Relaxed crystal structures

Pd4Pt4Sn (I4/mmm), relaxed in r2SCAN:
{"group": "I4/mmm", "cell": {"a": 8.402, "c": 3.945}, "sites": [["Pd", "8h", 0.3338, 0.3338, 0], ["Pt", "8i", 0.3346, 0, 0], ["Sn", "2a", 0, 0, 0]]}

Pt2PdSn (P4/mmm), relaxed in r2SCAN:
{"group": "P4/mmm", "cell": {"a": 4.014, "c": 4.017}, "sites": [["Sn", "1a", 0, 0, 0], ["Pd", "1c", 0.5, 0.5, 0], ["Pt", "2e", 0, 0.5, 0.5]]}

Sc2PdSn (Fm-3m), relaxed in PBEsol:
{"group": "Fm-3m", "cell": {"a": 6.799}, "sites": [["Pd", "4a", 0, 0, 0], ["Sn", "4b", 0.5, 0.5, 0.5], ["Sc", "8c", 0.25, 0.25, 0.25]]}

Sc4Pd3Sn (Im-3m), relaxed in r2SCAN:
{"group": "Im-3m", "cell": {"a": 6.733}, "sites": [["Sn", "2a", 0, 0, 0], ["Pd", "6b", 0, 0.5, 0.5], ["Sc", "8c", 0.25, 0.25, 0.25]]}

Ti2PdSn (Fm-3m), relaxed in PBEsol:
{"group": "Fm-3m", "cell": {"a": 6.478}, "sites": [["Pd", "4a", 0, 0, 0], ["Sn", "4b", 0.5, 0.5, 0.5], ["Ti", "8c", 0.25, 0.25, 0.25]]}

Ti2PdSn (I4/mmm), relaxed in r2SCAN:
{"group": "I4/mmm", "cell": {"a": 4.029, "c": 8.501}, "sites": [["Pd", "2a", 0, 0, 0], ["Sn", "2b", 0, 0, 0.5], ["Ti", "4d", 0, 0.5, 0.25]]}

YPd6Sn (Fm-3m), relaxed in r2SCAN:
{"group": "Fm-3m", "cell": {"a": 8.088}, "sites": [["Y", "4a", 0, 0, 0], ["Sn", "4b", 0.5, 0.5, 0.5], ["Pd", "24d", 0, 0.25, 0.25]]}
